Relaxed point defects in Ag2Al2SeS3 (C2)

Each is one defect in a periodic cell, named by the atoms that it adds and removes. Nearby atoms may have rearranged, and its site needn't be the most stable one. Unless it was free, the lattice is the bulk crystal's, which may come from another functional.

P in place of one S atom (Ag12Al12PS17Se6, charge +1), loosely relaxed in r2SCAN:
48
Lattice="3.2001 -8.6191 5.1206 3.2001 8.6191 5.1206 -5.5279 0 10.3083" pbc="T T T"
S 0.974 -4.067 3.593
S 1.134 1.507 3.801
Ag -0.86 0.028 4.414
Se 2.706 -6.504 5.502
Ag 1.269 -2.799 5.915
Ag 1.312 2.963 5.927
S -0.605 -1.288 6.607
P 1.853 -4.847 7.039
Al 3.684 0.109 7.087
Al 3.608 5.93 7.052
Al 3.993 -5.553 7.401
S 1.838 1.227 7.725
S 1.757 7.053 7.662
Al -0.038 -5.771 8.148
Al -0.041 0.114 8.281
Al -0.054 5.853 8.293
S -1.623 -4.226 8.665
S 4.326 -1.382 8.669
S -1.738 1.565 8.71
Ag 2.378 2.933 9.515
Ag -3.134 -0.328 9.623
Ag 2.506 -2.441 9.942
Se 0.41 -6.904 10.207
Se 0.437 4.573 10.228
Se 0.226 -1.219 10.258
Ag 4.279 -0.091 10.838
Ag -1.73 -2.998 10.932
Ag -1.35 2.723 10.926
S 2.554 -4.2 11.744
S 2.432 1.443 11.668
S -3.124 4.376 11.845
S -3.423 -1.243 11.873
Al 0.836 -5.628 12.173
Al 0.791 0.035 12.224
Al 0.951 5.843 12.166
S -0.867 7.052 12.791
S -0.979 -4.477 12.896
S -0.925 1.291 12.955
Al -2.89 -5.498 13.522
Al -2.644 5.858 13.469
Al -2.725 0.101 13.561
S 1.447 -1.361 13.871
Ag -0.336 -2.937 14.811
Ag -0.216 2.893 14.872
Se -2.244 4.585 15.429
Se -2.246 -1.216 15.467
Ag 1.656 0.034 16.017
S -0.137 1.555 17.083

P in place of one S atom (Ag12Al12PS17Se6, charge +3), relaxed in r2SCAN:
48
Lattice="3.2001 -8.6191 5.1206 3.2001 8.6191 5.1206 -5.5279 0 10.3083" pbc="T T T"
P 1.346 1.838 3.54
S 1.073 -4.27 3.557
Ag -0.208 0.09 4.353
Se 3.046 4.535 5.06
Se 3.186 -6.926 5.183
Se 3.262 -1.429 5.232
Ag 1.082 -2.924 5.744
Ag 1.062 2.895 5.703
S -0.674 -1.316 6.636
Al 3.583 -5.352 6.933
Al 3.677 0.074 7.063
Al 3.608 5.761 7.054
S 1.795 1.253 7.559
S 1.77 -4.338 7.741
S 1.894 7.032 7.817
Al -0.003 0.072 8.292
Al 0.056 -5.658 8.365
Al 0.073 5.816 8.475
S 4.22 -1.256 8.809
S -1.646 1.536 8.816
Ag 2.371 2.871 9.415
Ag -3.574 0.077 9.612
Ag 2.345 -2.807 9.707
Se 0.769 -6.989 10.225
Se 0.299 -1.198 10.321
Se 0.434 4.454 10.366
Ag -1.652 -3.07 10.935
Ag -1.711 2.941 10.919
Ag 4.382 0.006 11.046
S -3.433 -1.449 11.733
S 2.597 1.686 11.7
S 2.626 -4.152 11.876
Al 1.678 -0.281 11.955
Al 0.976 -5.687 12.252
Al 0.896 5.812 12.276
S -0.911 -4.587 12.812
S -0.925 7.002 12.916
S -2.182 1.646 13.241
Al -2.764 -5.72 13.441
Al -2.844 5.949 13.439
Al -3.096 -0.393 13.652
S 1.642 -1.26 13.937
S 1.454 4.286 13.891
Ag -0.234 -2.851 14.489
Ag -0.424 2.945 14.86
Ag 1.958 0.094 16.17
S -0.218 -3.992 16.826
S -0.111 1.455 16.878

P in place of one S atom (Ag12Al12PS17Se6, charge +2, atomic moments summing to 0.7 μB), relaxed in r2SCAN:
48
Lattice="3.2001 -8.6191 5.1206 3.2001 8.6191 5.1206 -5.5279 0 10.3083" pbc="T T T"
S 1.081 -4.251 3.552
P 1.329 1.86 3.565
Ag -0.211 0.08 4.362
Se 3.078 4.569 5.077
Se 3.172 -6.922 5.16
Se 3.254 -1.412 5.217
Ag 1.097 -2.915 5.748
Ag 1.132 2.883 5.77
S -0.669 -1.324 6.644
Al 3.597 -5.399 6.95
Al 3.62 5.782 7.045
Al 3.674 0.069 7.064
S 1.811 1.227 7.62
S 1.772 -4.362 7.731
S 1.885 7.018 7.817
Al -0.006 0.068 8.298
Al 0.053 -5.661 8.371
Al 0.06 5.797 8.451
S 4.242 -1.261 8.801
S -1.647 1.535 8.799
Ag 2.373 2.908 9.425
Ag -3.577 0.083 9.61
Ag 2.36 -2.795 9.674
Se 0.742 -7.009 10.221
Se 0.299 -1.202 10.322
Se 0.418 4.457 10.36
Ag -1.742 2.931 10.92
Ag -1.635 -3.067 10.95
Ag 4.385 -0.005 11.047
S -3.422 -1.433 11.741
S 2.6 1.68 11.702
S 2.614 -4.158 11.85
Al 1.672 -0.283 11.952
Al 0.98 -5.696 12.231
Al 0.899 5.806 12.269
S -0.91 -4.603 12.809
S -0.916 7.001 12.901
S -2.163 1.658 13.24
Al -2.777 -5.721 13.435
Al -2.823 5.931 13.445
Al -3.11 -0.341 13.644
S 1.636 -1.272 13.924
S 1.461 4.293 13.887
Ag -0.247 -2.855 14.484
Ag -0.43 2.948 14.853
Ag 1.92 0.101 16.171
S -0.245 -3.985 16.829
S -0.135 1.464 16.882

P in place of one S atom (Ag24Al24PS35Se12, charge -1), relaxed in r2SCAN:
96
Lattice="-8.728 8.6191 5.1877 8.728 8.6191 -5.1877 -6.4003 5.7461 -10.2412" pbc="T T T"
S 0.929 12.731 -12.869
Al -0.894 11.584 -12.245
Al -0.878 17.357 -12.24
S -2.586 13.025 -11.811
S -2.592 18.776 -11.803
Ag 1.626 14.391 -11.001
Ag -4.443 11.499 -10.92
Ag -4.444 17.247 -10.914
Se -0.457 10.317 -10.27
Se -0.456 16.066 -10.287
Ag 3.604 11.551 -9.645
Ag -2.392 14.362 -9.613
Ag -2.427 8.615 -9.544
S 1.701 13.04 -8.775
S -4.274 10.191 -8.745
S -4.253 15.907 -8.72
Al 0.028 11.604 -8.319
Al -5.945 14.475 -8.277
Al -5.927 20.239 -8.283
Al -5.947 8.708 -8.222
S -1.787 6.985 -7.705
S -7.819 9.922 -7.717
S 4.153 9.901 -7.743
S -1.811 12.764 -7.701
S -7.788 15.637 -7.665
S -1.805 18.501 -7.704
Al -3.695 5.889 -7.059
Al 2.316 8.735 -7.127
Al -3.653 11.591 -7.098
Al 2.324 14.473 -7.138
Al -3.652 17.358 -7.086
Al -9.629 14.477 -7.035
S 0.608 10.148 -6.683
S 0.628 15.904 -6.697
P -5.384 7.295 -6.556
S -5.35 13.027 -6.646
S -11.319 15.91 -6.584
S -5.343 18.787 -6.637
Ag -1.288 8.625 -5.822
Ag -7.197 11.445 -5.783
Ag 4.733 11.512 -5.826
Ag -1.228 14.379 -5.803
Ag -7.208 17.263 -5.763
Ag -13.195 14.385 -5.677
Se 2.765 7.458 -5.163
Se 2.762 13.206 -5.157
Se -3.132 4.554 -5.127
Se -3.191 10.356 -5.116
Se -9.134 13.189 -5.094
Se -3.19 16.076 -5.127
Ag 0.798 5.762 -4.492
Ag -5.194 8.573 -4.522
Ag 6.823 8.651 -4.501
Ag 0.809 11.494 -4.498
Ag -5.138 14.355 -4.464
Ag -11.111 11.49 -4.428
S -1.056 7.299 -3.612
S -6.992 10.152 -3.563
S 4.92 10.162 -3.642
S -1.028 13.056 -3.605
S -6.984 15.907 -3.582
S -12.944 13.006 -3.532
Al -2.748 5.848 -3.184
Al -8.697 8.721 -3.158
Al 3.233 8.733 -3.202
Al -2.723 11.623 -3.179
Al -2.736 17.349 -3.161
Al -8.687 14.479 -3.138
S 1.379 4.144 -2.596
S 1.388 9.89 -2.586
S 1.389 15.651 -2.566
S -4.561 7.017 -2.518
S -4.57 12.764 -2.541
Al -0.46 2.977 -1.972
Al -0.456 8.731 -1.974
Al -0.448 14.489 -1.955
Al -6.413 11.598 -1.935
S -2.143 4.419 -1.534
S -2.133 10.179 -1.533
S -8.085 13.042 -1.492
S -2.146 15.914 -1.511
Ag -3.982 8.642 -0.639
Ag -9.931 11.489 -0.624
Ag -4.004 14.376 -0.637
Se 0.003 1.742 -0.017
Se 0 7.468 -0.007
Se -5.961 10.322 0.031
Se 0.001 13.203 -0.001
Ag -1.973 5.779 0.634
Ag -7.917 8.607 0.686
Ag -1.953 11.503 0.666
S -3.827 13.019 1.544
S -3.826 7.304 1.557
S -9.769 10.146 1.573
Al -5.509 5.86 1.996
Al -5.514 11.588 2.002

P in place of one S atom (Ag24Al24PS35Se12, atomic moments summing to 0.6 μB), relaxed in r2SCAN:
96
Lattice="-8.728 8.6191 5.1877 8.728 8.6191 -5.1877 -6.4003 5.7461 -10.2412" pbc="T T T"
S 0.995 12.809 -12.786
Al -0.893 17.359 -12.252
Al -0.866 11.623 -12.225
S -2.569 13.044 -11.796
S -2.599 18.771 -11.797
Ag -4.438 11.521 -10.946
Ag 1.658 14.471 -10.881
Ag -4.462 17.251 -10.905
Se -0.436 10.326 -10.272
Se -0.451 16.074 -10.283
Ag -2.394 8.624 -9.593
Ag 3.592 11.523 -9.639
Ag -2.394 14.361 -9.592
S -4.252 10.188 -8.765
S 1.702 13.026 -8.749
S -4.249 15.906 -8.721
Al -5.969 8.777 -8.308
Al 0.013 11.59 -8.305
Al -5.945 14.477 -8.28
Al -5.922 20.232 -8.273
S -1.784 7.008 -7.71
S -7.823 9.939 -7.707
S 4.148 9.897 -7.734
S -1.821 12.753 -7.677
S -7.784 15.639 -7.668
S -1.81 18.506 -7.699
Al -3.618 5.83 -7.09
Al 2.314 8.728 -7.116
Al -3.676 11.594 -7.102
Al 2.315 14.473 -7.111
Al -3.651 17.348 -7.079
Al -9.624 14.48 -7.047
S 0.612 10.149 -6.669
S 0.623 15.906 -6.677
P -5.358 7.293 -6.633
S -5.359 13.027 -6.642
S -11.313 15.913 -6.6
S -5.341 18.782 -6.635
Ag -1.254 8.622 -5.805
Ag -7.214 11.473 -5.76
Ag 4.732 11.506 -5.828
Ag -1.234 14.38 -5.789
Ag -7.204 17.25 -5.762
Ag -13.184 14.385 -5.722
Se 2.765 7.454 -5.152
Se 2.768 13.198 -5.152
Se -3.146 4.549 -5.123
Se -3.256 10.282 -5.135
Se -9.151 13.199 -5.094
Se -3.193 16.072 -5.118
Ag -5.238 8.532 -4.557
Ag 0.803 5.754 -4.495
Ag 6.798 8.615 -4.499
Ag 0.81 11.495 -4.49
Ag -5.147 14.366 -4.46
Ag -11.1 11.483 -4.428
S -1.051 7.291 -3.613
S -6.995 10.149 -3.558
S 4.926 10.158 -3.647
S -12.951 13.015 -3.555
S -1.06 13.017 -3.61
S -6.991 15.91 -3.578
Al -2.737 5.847 -3.175
Al 3.23 8.737 -3.197
Al -2.755 11.584 -3.171
Al -2.741 17.349 -3.155
Al -8.704 8.724 -3.131
Al -8.681 14.477 -3.138
S 1.384 4.149 -2.592
S 1.387 9.893 -2.579
S 1.37 15.634 -2.576
S -4.574 7.015 -2.543
S -4.576 12.763 -2.547
Al -0.456 2.982 -1.977
Al -0.453 8.729 -1.973
Al -0.468 14.467 -1.964
Al -6.412 11.604 -1.924
S -2.143 4.418 -1.53
S -2.15 10.155 -1.529
S -8.098 13.036 -1.495
S -2.151 15.907 -1.511
Ag -4.005 8.628 -0.642
Ag -9.925 11.479 -0.608
Ag -4.008 14.374 -0.636
Se -0.007 1.721 -0.017
Se 0.005 7.463 -0.009
Se -5.948 10.339 0.039
Se -0.02 13.209 0.013
Ag -1.98 5.796 0.629
Ag -7.901 8.627 0.699
Ag -1.963 11.491 0.662
S -3.836 7.301 1.554
S -9.768 10.146 1.581
S -3.796 13.052 1.562
Al -5.516 5.858 1.999
Al -5.493 11.616 2.002

Cd in place of one Al atom (Ag12Al11CdS18Se6, charge -1), loosely relaxed in r2SCAN:
48
Lattice="3.2001 -8.6191 5.1206 3.2001 8.6191 5.1206 -5.5279 0 10.3083" pbc="T T T"
S 1.076 -4.198 3.541
S 1.115 1.423 3.828
Ag -0.782 -0.07 4.499
Se 3.088 -7.049 4.957
Se 3.17 4.627 5.105
Ag 1.185 -2.841 5.719
Ag 1.283 2.89 5.886
S -0.625 -1.304 6.722
Cd 3.646 -5.635 7.086
Al 3.672 0.059 7.066
Al 3.668 5.882 7.052
S 1.607 -4.307 7.732
S 1.862 1.233 7.749
S 1.82 7.033 7.675
Al -0.004 0.119 8.349
Al 0.011 5.863 8.332
Al -0.084 -5.567 8.357
S 4.245 -1.381 8.695
S -1.826 -4.199 8.807
S -1.664 1.583 8.776
Ag 2.357 -2.865 9.641
Ag -3.547 0.09 9.637
Ag 2.493 2.862 9.613
Se 0.468 -6.903 10.27
Se 0.424 -1.16 10.313
Se 0.549 4.602 10.279
Ag 4.329 -0.029 10.886
Ag -1.543 -2.853 10.974
Ag -1.374 2.866 10.975
S 2.604 -4.195 11.82
S -3.38 -1.298 11.827
S 2.557 1.572 11.839
S -3.135 4.495 11.76
Al 0.909 -5.635 12.234
Al 0.9 0.114 12.266
Al 0.899 5.875 12.268
S -0.947 -4.502 12.833
S -0.959 1.218 12.871
S -0.892 7.087 12.875
Al -2.798 -5.69 13.404
Al -2.727 5.89 13.415
Al -2.787 0.057 13.551
S 1.533 -1.317 13.896
Ag -0.275 -2.9 14.717
Ag -0.495 2.88 14.72
Se -2.266 -1.276 15.447
Ag 1.712 0.039 16.084
S -0.218 1.528 16.856

Cd in place of one Al atom (Ag12Al11CdS18Se6, charge +1), loosely relaxed in r2SCAN:
48
Lattice="3.2001 -8.6191 5.1206 3.2001 8.6191 5.1206 -5.5279 0 10.3083" pbc="T T T"
Cd 1.03 3.062 2.459
S 0.931 -4.079 3.546
S 1.082 1.289 4.077
Ag -0.922 -0.166 4.472
Se 2.616 -6.534 5.469
Ag 1.211 -2.709 5.724
Ag 1.346 3.006 5.964
S -0.591 -1.327 6.688
S 1.746 -4.929 6.908
Al 3.586 5.937 7.01
Al 3.687 0.066 7.097
S 1.727 7.048 7.609
S 1.853 1.192 7.739
Al -0.103 -5.783 8.1
Al -0.03 0.12 8.317
Al -0.061 5.86 8.302
S -1.627 -4.226 8.672
S 4.33 -1.399 8.686
S -1.703 1.606 8.705
Ag 2.32 2.942 9.474
Ag -3.122 -0.19 9.724
Ag 2.51 -2.395 10.009
Se 0.487 -6.871 10.138
Se 0.446 4.608 10.247
Se 0.203 -1.227 10.288
Ag 4.219 -0.065 10.82
Ag -1.753 -2.994 10.955
Ag -1.356 2.726 10.965
S 2.355 1.455 11.641
S -2.967 4.584 11.71
S 2.555 -4.194 11.759
S -3.433 -1.245 11.898
Al 0.837 -5.628 12.147
Al 0.735 0.041 12.247
Al 0.918 5.867 12.201
S -1.015 -4.533 12.859
S -0.805 7.175 12.861
S -0.998 1.264 12.987
Al -2.585 5.928 13.421
Al -2.946 -5.523 13.492
Al -2.77 0.038 13.661
S 1.484 -1.306 13.886
Ag -0.274 -2.937 14.635
Ag -0.23 2.873 14.859
Se -2.229 4.607 15.377
Se -2.166 -1.31 15.504
Ag 1.743 0.087 16.023
S -0.144 1.522 17.061

Cd in place of one Al atom (Ag12Al11CdS18Se6, atomic moments summing to 0.8 μB), loosely relaxed in r2SCAN:
48
Lattice="3.2001 -8.6191 5.1206 3.2001 8.6191 5.1206 -5.5279 0 10.3083" pbc="T T T"
S 1.072 -4.187 3.568
S 1.107 1.407 3.828
Ag -0.816 -0.048 4.49
Se 3.071 -7.054 4.967
Se 3.172 4.608 5.118
Ag 1.193 -2.838 5.766
Ag 1.282 2.863 5.88
S -0.625 -1.304 6.695
Al 3.672 0.069 7.049
Cd 3.653 -5.63 7.099
Al 3.663 5.88 7.063
S 1.812 7.048 7.661
S 1.633 -4.297 7.764
S 1.858 1.228 7.753
Al -0.01 0.106 8.345
Al -0.001 5.877 8.318
Al -0.073 -5.57 8.358
S 4.259 -1.391 8.678
S -1.816 -4.2 8.801
S -1.684 1.564 8.783
Ag -3.566 0.083 9.647
Ag 2.494 2.863 9.609
Ag 2.375 -2.824 9.668
Se 0.455 -6.902 10.28
Se 0.41 -1.167 10.314
Se 0.545 4.607 10.265
Ag 4.31 -0.053 10.824
Ag -1.351 2.882 10.943
Ag -1.541 -2.885 10.985
S 2.614 -4.204 11.815
S -3.379 -1.309 11.816
S 2.576 1.572 11.83
S -3.114 4.49 11.764
Al 0.906 -5.632 12.24
Al 0.896 0.128 12.255
Al 0.902 5.871 12.264
S -0.944 -4.496 12.865
S -0.97 1.239 12.859
S -0.881 7.092 12.87
Al -2.809 -5.674 13.406
Al -2.691 5.88 13.434
Al -2.785 0.05 13.532
S 1.518 -1.307 13.889
Ag -0.278 -2.887 14.748
Ag -0.475 2.873 14.72
Se -2.265 -1.277 15.437
Ag 1.697 0.032 16.079
S -0.215 1.536 16.859

Pd in place of one Al atom (Ag12Al11PdS18Se6, charge -1, atomic moments summing to 1.6 μB), loosely relaxed in r2SCAN:
48
Lattice="3.2001 -8.6191 5.1206 3.2001 8.6191 5.1206 -5.5279 0 10.3083" pbc="T T T"
S 1.05 -4.202 3.553
S 0.951 1.316 3.736
Ag -0.881 -0.181 4.525
Se 3.182 -6.866 5.154
Se 3.183 -1.242 5.165
Ag 1.242 2.852 5.692
Ag 1.214 -2.971 5.827
S -0.594 -1.37 6.726
Al 3.659 5.841 7.025
Al 3.65 0.095 7.086
Pd 3.973 -5.577 7.237
S 1.802 6.976 7.638
S 1.82 -4.512 7.697
S 1.819 1.28 7.696
Al 0.013 -5.629 8.327
Al -0.014 0.122 8.329
Al -0.013 5.826 8.308
S 4.248 -1.322 8.739
S -1.73 -4.235 8.773
S -1.67 1.579 8.798
Ag 2.349 -2.911 9.535
Ag 2.393 2.914 9.601
Ag -3.623 0.136 9.662
Se 0.451 -6.938 10.287
Se 0.458 -1.166 10.281
Se 0.401 4.565 10.297
Ag -1.529 -2.853 10.93
Ag 4.456 0.061 10.879
Ag -1.679 2.876 11.128
S 2.591 -4.215 11.78
S -3.381 -1.337 11.807
S 2.572 1.568 11.788
Al 0.911 -5.652 12.238
Al 0.903 0.129 12.229
Al 0.898 5.841 12.258
S -0.946 -4.498 12.808
S -0.982 1.2 12.884
S -0.866 7.088 12.91
Al -2.746 5.93 13.393
Al -2.775 -5.661 13.486
Al -2.843 0.04 13.536
S 1.569 -1.273 13.865
Ag -0.352 -2.724 14.544
Ag -0.41 2.863 14.736
Se -2.344 4.588 15.353
Ag 1.688 0.011 16.111
S -0.07 -3.913 16.74
S -0.196 1.536 16.938

Pd in place of one Al atom (Ag12Al11PdS18Se6, charge +1, atomic moments summing to 1.6 μB), loosely relaxed in r2SCAN:
48
Lattice="3.2001 -8.6191 5.1206 3.2001 8.6191 5.1206 -5.5279 0 10.3083" pbc="T T T"
S 1.064 -4.195 3.617
S 1.011 1.423 3.668
Ag -0.842 -0.033 4.526
Se 3.174 -1.201 5.127
Se 3.159 4.562 5.1
Ag 1.254 2.783 5.759
Ag 1.231 -2.902 5.876
S -0.601 -1.348 6.688
Pd 3.76 -5.611 7.146
Al 3.655 0.113 7.077
Al 3.651 5.834 7.07
S 1.817 1.279 7.712
S 1.828 7.029 7.691
S 1.804 -4.428 7.76
Al -0.025 -5.634 8.326
Al -0.029 0.12 8.328
Al -0.014 5.864 8.302
S 4.225 -1.342 8.718
S -1.74 -4.222 8.766
S -1.717 1.552 8.795
Ag 2.313 -2.851 9.629
Ag -3.598 -0.006 9.585
Ag 2.447 2.867 9.624
Se 0.459 -6.909 10.288
Se 0.415 -1.159 10.291
Se 0.473 4.57 10.263
Ag -1.532 -2.889 10.939
Ag 4.473 -0.001 10.855
Ag -1.491 2.967 10.995
S 2.622 -4.215 11.789
S -3.388 -1.354 11.783
S 2.617 1.535 11.794
Al 0.9 0.131 12.236
Al 0.896 5.84 12.241
Al 0.915 -5.629 12.253
S -0.97 1.268 12.839
S -0.936 7.033 12.815
S -0.934 -4.473 12.852
Al -2.784 0.051 13.443
Al -2.779 -5.634 13.464
Al -2.773 5.886 13.46
S 1.504 -1.308 13.878
Ag -0.375 -2.801 14.701
Ag -0.423 2.874 14.739
Se -2.298 -6.964 15.413
Ag 1.684 0.053 16.054
S -0.111 -4.091 16.831
S -0.189 1.549 16.935

Pd in place of one Al atom (Ag12Al11PdS18Se6, charge +3, atomic moments summing to 1.6 μB), loosely relaxed in r2SCAN:
48
Lattice="3.2001 -8.6191 5.1206 3.2001 8.6191 5.1206 -5.5279 0 10.3083" pbc="T T T"
S 1.047 -4.185 3.658
S 1.02 1.46 3.685
Ag -0.803 -0.007 4.529
Se 3.209 -1.191 5.134
Se 3.19 4.545 5.117
Se 3.212 -6.927 5.153
Ag 1.271 2.802 5.776
Ag 1.247 -2.86 5.877
S -0.593 -1.349 6.667
Al 3.661 0.119 7.098
Al 3.651 5.843 7.093
Pd 3.722 -5.594 7.151
S 1.775 -4.454 7.719
S 1.808 1.283 7.711
S 1.832 7.046 7.701
Al -0.063 -5.678 8.312
Al -0.04 0.113 8.327
Al -0.012 5.863 8.282
S 4.234 -1.363 8.727
S -1.737 -4.223 8.772
S -1.756 1.53 8.796
Ag 2.335 -2.885 9.583
Ag -3.636 -0.013 9.634
Ag 2.405 2.878 9.614
Se 0.443 -6.935 10.282
Se 0.415 -1.202 10.269
Se 0.452 4.573 10.26
Ag 4.488 -0.024 10.836
Ag -1.573 -2.876 10.923
Ag -1.493 2.947 10.944
S 2.624 1.516 11.746
S 2.619 -4.219 11.762
S -3.384 -1.332 11.798
Al 0.895 0.117 12.204
Al 0.894 5.845 12.24
Al 0.908 -5.629 12.251
S -0.95 1.3 12.832
S -0.933 7.056 12.815
S -0.932 -4.438 12.864
Al -2.784 -5.594 13.468
Al -2.753 0.079 13.452
Al -2.739 5.873 13.476
S 1.495 -1.314 13.856
Ag -0.339 -2.814 14.75
Ag -0.384 2.856 14.771
Ag 1.643 0.024 16.009
S -0.098 -4.13 16.839
S -0.166 1.549 16.972

Pd in place of one Al atom (Ag12Al11PdS18Se6, charge -3), loosely relaxed in r2SCAN:
48
Lattice="3.2001 -8.6191 5.1206 3.2001 8.6191 5.1206 -5.5279 0 10.3083" pbc="T T T"
S 0.993 1.269 3.717
Ag -0.755 -0.291 4.538
Ag 1.14 -2.513 5.351
Ag 1.038 3.114 5.389
S -0.709 -1.3 6.817
Al 3.622 0.062 7.043
Al 3.655 5.849 7.026
S 1.405 -3.917 7.432
S 1.775 1.263 7.591
S 1.775 7.009 7.578
Pd 2.906 -5.614 7.85
Al 0.303 -5.6 8.303
Al 0.002 0.127 8.403
Al 0.002 5.871 8.384
S 4.191 4.357 8.618
S 4.235 -1.338 8.702
S -1.696 1.545 8.885
Ag 2.567 -3.229 9.537
Ag -3.808 0.086 9.595
Ag 2.495 2.63 9.62
Se 0.517 -6.962 10.337
Se 0.588 -1.198 10.305
Se 0.628 4.573 10.296
Ag 4.52 0.191 10.739
Ag -1.461 -2.845 10.839
Ag -1.563 3.173 10.928
S -3.346 -1.379 11.784
S 2.545 -4.212 11.925
S 2.62 1.5 11.899
Al 0.884 -5.703 12.31
Al 0.911 0.089 12.285
Al 0.936 5.748 12.371
S -0.974 1.239 12.738
S -0.966 -4.5 12.796
S -0.906 6.977 12.861
Al -2.796 5.838 13.371
Al -2.778 -5.717 13.48
Al -2.795 0.082 13.457
S 1.469 4.24 13.944
S 1.475 -1.358 13.96
Ag -0.471 2.783 14.691
Ag -0.193 -3.18 14.879
Se -2.123 -1.224 15.353
Se -2.316 4.601 15.379
Se -2.295 -6.745 15.479
Ag 1.729 0.074 16.149
S -0.234 1.525 16.902
S -0.278 -4.293 17.09

Pd in place of one Al atom (Ag12Al11PdS18Se6, charge -2, atomic moments summing to 0.8 μB), loosely relaxed in r2SCAN:
48
Lattice="3.2001 -8.6191 5.1206 3.2001 8.6191 5.1206 -5.5279 0 10.3083" pbc="T T T"
S 1.006 -4.215 3.571
S 1.12 1.281 3.766
Ag -0.709 -0.238 4.49
Se 3.188 -6.815 5.239
Ag 1.165 -2.508 5.488
Ag 1.103 3.094 5.451
S -0.704 -1.291 6.774
Al 3.672 5.85 7.048
Al 3.641 0.054 7.088
S 1.433 -4.169 7.438
Pd 3.117 -5.755 7.646
S 1.788 1.264 7.592
S 1.796 7.018 7.586
Al -0.048 -5.543 8.279
Al 0.009 5.877 8.337
Al -0.005 0.137 8.369
S 4.182 -1.398 8.726
S -1.707 1.558 8.827
Ag 2.408 -3.228 9.503
Ag 2.457 2.696 9.583
Ag -3.707 0.097 9.695
Se 0.537 -6.877 10.222
Se 0.543 -1.207 10.267
Se 0.585 4.6 10.271
Ag 4.458 0.106 10.741
Ag -1.466 -2.866 10.901
Ag -1.549 3.116 10.905
S -3.329 -1.373 11.818
S 2.574 1.509 11.842
S 2.561 -4.207 11.854
S -3.403 4.348 11.968
Al 0.9 0.07 12.249
Al 0.88 -5.68 12.258
Al 0.854 5.841 12.305
S -0.962 -4.512 12.834
S -0.946 1.241 12.761
S -0.941 7.089 12.858
Al -2.777 5.866 13.386
Al -2.708 0.031 13.503
Al -2.79 -5.674 13.565
S 1.486 -1.357 13.919
S 1.316 4.343 13.931
Ag -0.495 2.699 14.791
Ag -0.139 -3.159 14.882
Se -2.088 -1.258 15.41
Se -2.281 4.613 15.391
Ag 1.756 0.12 16.043
S -0.189 1.509 17.013

Pd in place of one Al atom (Ag12Al11PdS18Se6, atomic moments summing to 2.4 μB), loosely relaxed in r2SCAN:
48
Lattice="3.2001 -8.6191 5.1206 3.2001 8.6191 5.1206 -5.5279 0 10.3083" pbc="T T T"
S 1.057 -4.194 3.584
S 1.105 1.486 3.708
Ag -0.756 0.005 4.485
Se 3.157 -6.96 5.072
Se 3.173 4.585 5.119
Ag 1.192 -2.86 5.8
Ag 1.258 2.833 5.84
S -0.626 -1.311 6.682
Pd 3.685 -5.609 7.123
Al 3.661 0.084 7.072
Al 3.657 5.865 7.069
S 1.715 -4.412 7.692
S 1.833 1.249 7.73
S 1.821 7.036 7.694
Al -0.057 -5.622 8.322
Al -0.025 0.112 8.336
Al -0.01 5.863 8.308
S 4.235 -1.364 8.71
S -1.764 -4.206 8.771
S -1.708 1.555 8.776
Ag 2.329 -2.89 9.578
Ag -3.609 0.044 9.612
Ag 2.449 2.867 9.62
Se 0.465 -6.91 10.27
Se 0.423 -1.18 10.288
Se 0.488 4.584 10.267
Ag 4.43 -0.016 10.863
Ag -1.548 -2.873 10.961
Ag -1.448 2.913 10.971
S 2.598 -4.2 11.789
S -3.386 -1.318 11.805
S 2.587 1.531 11.802
Al 0.903 -5.633 12.237
Al 0.9 0.104 12.24
Al 0.894 5.861 12.243
S -0.947 -4.488 12.849
S -0.947 1.247 12.847
S -0.928 7.047 12.845
Al -2.8 -5.654 13.443
Al -2.772 0.07 13.488
Al -2.755 5.869 13.454
S 1.503 -1.327 13.886
Ag -0.442 2.882 14.73
Ag -0.326 -2.875 14.751
Se -2.316 -1.229 15.436
Ag 1.704 0.041 16.066
S -0.056 -4.154 16.895
S -0.199 1.534 16.913

Pd in place of one Al atom (Ag12Al11PdS18Se6, charge +2, atomic moments summing to 0.8 μB), relaxed in r2SCAN:
48
Lattice="3.2001 -8.6191 5.1206 3.2001 8.6191 5.1206 -5.5279 0 10.3083" pbc="T T T"
S 1.056 -4.177 3.647
S 1.018 1.448 3.697
Ag -0.831 -0.017 4.513
Se 3.195 -1.199 5.138
Se 3.193 4.552 5.117
Se 3.214 -6.904 5.158
Ag 1.26 2.806 5.785
Ag 1.24 -2.867 5.901
S -0.602 -1.347 6.666
Al 3.658 0.112 7.098
Al 3.652 5.84 7.089
Pd 3.765 -5.592 7.179
S 1.787 -4.481 7.714
S 1.808 1.278 7.711
S 1.827 7.037 7.692
Al -0.056 -5.683 8.308
Al -0.045 0.117 8.319
Al -0.025 5.868 8.283
S 4.235 -1.369 8.723
S -1.73 -4.222 8.762
S -1.758 1.535 8.784
Ag 2.319 -2.886 9.568
Ag -3.659 0 9.624
Ag 2.438 2.867 9.621
Se 0.47 4.577 10.25
Se 0.447 -6.922 10.28
Se 0.409 -1.187 10.267
Ag 4.504 -0.02 10.834
Ag -1.572 -2.868 10.918
Ag -1.463 2.947 10.932
S 2.609 -4.213 11.764
S -3.392 -1.324 11.798
S 2.616 1.503 11.763
Al 0.898 -5.625 12.241
Al 0.89 0.114 12.217
Al 0.893 5.843 12.233
S -0.94 -4.44 12.846
S -0.954 1.292 12.838
S -0.931 7.048 12.821
Al -2.783 -5.589 13.472
Al -2.755 0.076 13.459
Al -2.742 5.867 13.471
S 1.491 -1.312 13.871
Ag -0.363 -2.813 14.738
Ag -0.382 2.856 14.775
Ag 1.665 0.038 16.036
S -0.075 -4.126 16.83
S -0.172 1.544 16.98
